Relaxed structures from a DFT study of CH2CCHCCH2 adsorbed on Al/Sc-terminated Al3Sc(111)

They can include metastable forms and reference structures, such as a clean host or a free molecule. Learned potentials proposed many of the starting structures, and made any amorphous part.

A slab (Al48C5H5Sc16), relaxed in rev-vdW-DF2 with the first 32 atoms held:
74
Lattice="11.5808 0 0 -5.7904 10.0292 0 0 0 22.5" pbc="T T F"
Sc 0 0 6
Al 2.895 0 6
Sc 5.79 0 6
Al 8.686 0 6
Al -1.448 2.507 6
Al 1.448 2.507 6
Al 4.343 2.507 6
Al 7.238 2.507 6
Sc -2.895 5.015 6
Al 0 5.015 6
Sc 2.895 5.015 6
Al 5.79 5.015 6
Al -4.343 7.522 6
Al -1.448 7.522 6
Al 1.448 7.522 6
Al 4.343 7.522 6
Al 1.448 0.836 8.364
Al 4.343 0.836 8.364
Al 7.238 0.836 8.364
Al 10.133 0.836 8.364
Sc 0 3.343 8.364
Al 2.895 3.343 8.364
Sc 5.79 3.343 8.364
Al 8.686 3.343 8.364
Al -1.448 5.85 8.364
Al 1.448 5.85 8.364
Al 4.343 5.85 8.364
Al 7.238 5.85 8.364
Sc -2.895 8.358 8.364
Al 0 8.358 8.364
Sc 2.895 8.358 8.364
Al 5.79 8.358 8.364
Al 0.014 1.712 10.739
Sc 2.909 1.683 10.737
Al 5.782 1.679 10.729
Al 4.351 4.168 10.739
Sc 0.01 6.693 10.7
Al -4.338 9.218 10.722
Al 1.465 9.172 10.717
Al 4.339 9.175 10.731
Sc 8.707 1.663 10.758
Al -1.46 4.207 10.774
Al 1.404 4.169 10.773
Al -2.892 6.724 10.768
Al 2.907 6.724 10.764
Sc 5.809 6.678 10.797
Al -1.487 9.171 10.755
Al 7.189 4.142 10.853
Sc -0.034 0.06 13.036
Sc 2.89 5.023 13.032
Sc -0.018 9.999 13.011
Al 2.833 9.912 13.062
Al 7.21 2.375 13.226
Al 1.468 2.542 13.221
Al 4.381 2.517 13.225
Al 0.002 5.035 13.228
Sc -2.936 5.117 13.15
Al 4.314 7.538 13.206
Al -1.367 7.566 13.218
Al -4.286 7.694 13.181
Al 2.877 0.017 13.259
Al -1.357 2.611 13.261
Al 1.465 7.523 13.265
Al 5.712 4.925 13.366
C 8.371 3.033 14.743
C 7.114 5.188 14.857
C 7.341 6.586 15.107
C 9.512 2.222 15.196
H 6.441 7.216 15.226
H 9.308 1.166 15.415
C 8.075 4.272 15.351
H -3.447 6.881 15.81
H -1.435 2.679 15.972
H 8.7 4.601 16.2

A slab (Al48C5H5Sc16), relaxed in rev-vdW-DF2 with the first 32 atoms held:
74
Lattice="11.5808 0 0 -5.7904 10.0292 0 0 0 22.5" pbc="T T F"
Sc 0 0 6
Al 2.895 0 6
Sc 5.79 0 6
Al 8.686 0 6
Al -1.448 2.507 6
Al 1.448 2.507 6
Al 4.343 2.507 6
Al 7.238 2.507 6
Sc -2.895 5.015 6
Al 0 5.015 6
Sc 2.895 5.015 6
Al 5.79 5.015 6
Al -4.343 7.522 6
Al -1.448 7.522 6
Al 1.448 7.522 6
Al 4.343 7.522 6
Al 1.448 0.836 8.364
Al 4.343 0.836 8.364
Al 7.238 0.836 8.364
Al 10.133 0.836 8.364
Sc 0 3.343 8.364
Al 2.895 3.343 8.364
Sc 5.79 3.343 8.364
Al 8.686 3.343 8.364
Al -1.448 5.85 8.364
Al 1.448 5.85 8.364
Al 4.343 5.85 8.364
Al 7.238 5.85 8.364
Sc -2.895 8.358 8.364
Al 0 8.358 8.364
Sc 2.895 8.358 8.364
Al 5.79 8.358 8.364
Al -0.006 1.683 10.725
Sc 8.71 1.671 10.71
Al -1.425 4.164 10.745
Sc 0 6.688 10.669
Sc 5.797 6.719 10.714
Al -4.344 9.194 10.722
Sc 2.896 1.673 10.784
Al 5.818 1.656 10.762
Al 1.422 4.159 10.813
Al 4.337 4.213 10.761
Al 7.19 4.157 10.789
Al -2.898 6.725 10.753
Al 2.892 6.703 10.792
Al -1.48 9.186 10.813
Al 1.453 9.194 10.787
Al 4.287 9.166 10.755
Sc 8.682 5.013 13.035
Sc 5.76 10.015 13.005
Al 4.581 2.649 13.061
Al -0.07 5.018 13.107
Al -1.47 7.463 13.12
Al -1.403 2.517 13.231
Al 7.319 2.502 13.225
Sc 2.876 5.007 13.2
Al 5.814 5.085 13.223
Al 1.469 7.546 13.167
Al -4.314 7.57 13.241
Sc -0.022 10.025 13.205
Al 1.372 2.459 13.309
Al 4.321 7.539 13.265
Al -2.977 9.996 13.308
Al 2.892 9.999 13.253
C 3.945 0.774 14.828
C 2.65 3.04 14.821
C 3.848 2.223 15.033
C 2.518 4.201 15.549
H 1.611 4.818 15.474
H -0.842 9.011 15.495
C 4.877 0.076 15.562
H 4.516 2.608 15.827
H 3.217 4.471 16.35
H 5.463 0.548 16.36

A slab (Al48C5H5Sc16), relaxed in rev-vdW-DF2 with the first 32 atoms held:
74
Lattice="11.5808 0 0 -5.7904 10.0292 0 0 0 22.5" pbc="T T F"
Sc 0 0 6
Al 2.895 0 6
Sc 5.79 0 6
Al 8.686 0 6
Al -1.448 2.507 6
Al 1.448 2.507 6
Al 4.343 2.507 6
Al 7.238 2.507 6
Sc -2.895 5.015 6
Al 0 5.015 6
Sc 2.895 5.015 6
Al 5.79 5.015 6
Al -4.343 7.522 6
Al -1.448 7.522 6
Al 1.448 7.522 6
Al 4.343 7.522 6
Al 1.448 0.836 8.364
Al 4.343 0.836 8.364
Al 7.238 0.836 8.364
Al 10.133 0.836 8.364
Sc 0 3.343 8.364
Al 2.895 3.343 8.364
Sc 5.79 3.343 8.364
Al 8.686 3.343 8.364
Al -1.448 5.85 8.364
Al 1.448 5.85 8.364
Al 4.343 5.85 8.364
Al 7.238 5.85 8.364
Sc -2.895 8.358 8.364
Al 0 8.358 8.364
Sc 2.895 8.358 8.364
Al 5.79 8.358 8.364
Sc 2.9 1.669 10.725
Sc 8.692 1.68 10.747
Sc -0.004 6.676 10.747
Sc 5.795 6.684 10.7
Al 1.454 9.19 10.731
Al -0.015 1.71 10.806
Al 5.789 1.717 10.764
Al -1.446 4.178 10.751
Al 1.407 4.172 10.806
Al 4.354 4.189 10.763
Al 7.197 4.164 10.756
Al -2.903 6.729 10.756
Al 2.903 6.713 10.757
Al -4.346 9.179 10.763
Al -1.488 9.172 10.765
Al 4.323 9.173 10.757
Sc 5.758 0.018 13.046
Sc 8.617 5.054 13.025
Sc 11.544 0.019 13.15
Al 1.711 2.354 13.123
Sc 2.86 5.037 13.149
Al 1.456 7.625 13.096
Al 2.81 9.971 13.096
Al 4.446 2.583 13.182
Al 4.319 7.536 13.192
Al -2.91 9.902 13.183
Al 7.206 2.549 13.274
Al 9.997 2.602 13.259
Al 5.764 5.033 13.26
Al -0.15 5.087 13.261
Al -1.5 7.529 13.274
Al 7.209 7.535 13.261
C -0.31 2.015 14.751
C 0.996 4.276 14.752
C 0.89 2.829 14.991
H 10.188 0.265 15.415
H 1.975 6.087 15.414
C -0.472 0.857 15.481
C 1.921 4.994 15.479
H 1.505 2.474 15.841
H 0.218 0.578 16.287
H 2.509 4.534 16.284

A slab (Al48C5H5Sc16), relaxed in rev-vdW-DF2 with the first 32 atoms held:
74
Lattice="11.5808 0 0 -5.7904 10.0292 0 0 0 22.5" pbc="T T F"
Sc 0 0 6
Al 2.895 0 6
Sc 5.79 0 6
Al 8.686 0 6
Al -1.448 2.507 6
Al 1.448 2.507 6
Al 4.343 2.507 6
Al 7.238 2.507 6
Sc -2.895 5.015 6
Al 0 5.015 6
Sc 2.895 5.015 6
Al 5.79 5.015 6
Al -4.343 7.522 6
Al -1.448 7.522 6
Al 1.448 7.522 6
Al 4.343 7.522 6
Al 1.448 0.836 8.364
Al 4.343 0.836 8.364
Al 7.238 0.836 8.364
Al 10.133 0.836 8.364
Sc 0 3.343 8.364
Al 2.895 3.343 8.364
Sc 5.79 3.343 8.364
Al 8.686 3.343 8.364
Al -1.448 5.85 8.364
Al 1.448 5.85 8.364
Al 4.343 5.85 8.364
Al 7.238 5.85 8.364
Sc -2.895 8.358 8.364
Al 0 8.358 8.364
Sc 2.895 8.358 8.364
Al 5.79 8.358 8.364
Sc 8.647 1.655 10.684
Al -1.466 4.165 10.717
Al 4.353 4.187 10.726
Al 7.193 4.16 10.739
Sc 5.798 6.688 10.735
Al 1.448 9.194 10.728
Al 4.346 9.213 10.732
Al -0.025 1.731 10.765
Sc 2.877 1.687 10.784
Al 5.767 1.723 10.765
Al 1.431 4.197 10.768
Al -2.886 6.729 10.763
Sc 0.012 6.675 10.793
Al 2.903 6.773 10.819
Al -4.323 9.189 10.757
Al -1.464 9.176 10.76
Sc 8.648 5.011 13.023
Sc 0.019 10.025 13.036
Sc 0.042 0.066 13.058
Al 10.012 2.518 13.08
Al 5.864 4.925 13.149
Sc 2.976 5.086 13.098
Al 1.613 2.464 13.246
Al 4.443 2.534 13.231
Al 7.229 2.493 13.241
Al -0.137 4.926 13.202
Al 4.499 7.602 13.221
Al -2.836 9.946 13.213
Al 2.908 9.98 13.161
Al -1.467 7.515 13.27
Al -4.312 7.567 13.266
Al 1.337 7.542 13.38
C 1.047 4.224 14.685
C 2.256 6.413 14.829
C 3.59 6.916 15.098
C 0.948 2.824 15.166
C 1.962 5.111 15.296
H 3.657 7.993 15.322
H -0.057 2.461 15.409
H 4.235 6.334 15.775
H 1.682 2.548 15.941
H 2.572 4.723 16.132

A slab (Al48C5H5Sc16), relaxed in rev-vdW-DF2 with the first 32 atoms held:
74
Lattice="11.5808 0 0 -5.7904 10.0292 0 0 0 22.5" pbc="T T F"
Sc 0 0 6
Al 2.895 0 6
Sc 5.79 0 6
Al 8.686 0 6
Al -1.448 2.507 6
Al 1.448 2.507 6
Al 4.343 2.507 6
Al 7.238 2.507 6
Sc -2.895 5.015 6
Al 0 5.015 6
Sc 2.895 5.015 6
Al 5.79 5.015 6
Al -4.343 7.522 6
Al -1.448 7.522 6
Al 1.448 7.522 6
Al 4.343 7.522 6
Al 1.448 0.836 8.364
Al 4.343 0.836 8.364
Al 7.238 0.836 8.364
Al 10.133 0.836 8.364
Sc 0 3.343 8.364
Al 2.895 3.343 8.364
Sc 5.79 3.343 8.364
Al 8.686 3.343 8.364
Al -1.448 5.85 8.364
Al 1.448 5.85 8.364
Al 4.343 5.85 8.364
Al 7.238 5.85 8.364
Sc -2.895 8.358 8.364
Al 0 8.358 8.364
Sc 2.895 8.358 8.364
Al 5.79 8.358 8.364
Sc 2.898 1.678 10.704
Sc 8.677 1.683 10.717
Al -1.427 4.159 10.748
Al 7.231 4.168 10.742
Sc 5.816 6.688 10.714
Al 1.46 9.202 10.747
Al 4.364 9.251 10.709
Al 0.007 1.717 10.806
Al 5.781 1.735 10.772
Al 1.455 4.177 10.77
Al 4.356 4.186 10.773
Al -2.883 6.706 10.758
Sc 0.001 6.692 10.775
Al 2.873 6.718 10.754
Al -4.321 9.182 10.807
Al -1.469 9.182 10.76
Al 4.305 7.61 12.889
Sc 5.775 0.009 13.044
Sc 8.671 4.985 13.047
Al 2.927 0.002 13.139
Al -0.083 4.896 13.123
Al 5.837 4.936 13.139
Al 1.436 2.532 13.248
Sc 2.911 5.129 13.158
Al 2.847 10.001 13.161
Sc 5.796 10.016 13.17
Al 4.349 2.528 13.274
Al 7.211 2.503 13.255
Al 10.124 2.491 13.274
Al -1.527 7.537 13.289
Al 7.173 7.408 13.381
Al 1.347 7.562 13.371
C 3.853 6.638 14.64
C 5.927 8.146 14.893
C 2.426 6.448 15.002
H 2.088 5.39 15.166
C 4.642 7.562 15.307
C -5.223 9.24 15.622
H -4.202 9.621 15.555
H 2.08 6.995 15.893
H 4.24 7.987 16.246
H 5.745 9.664 16.429
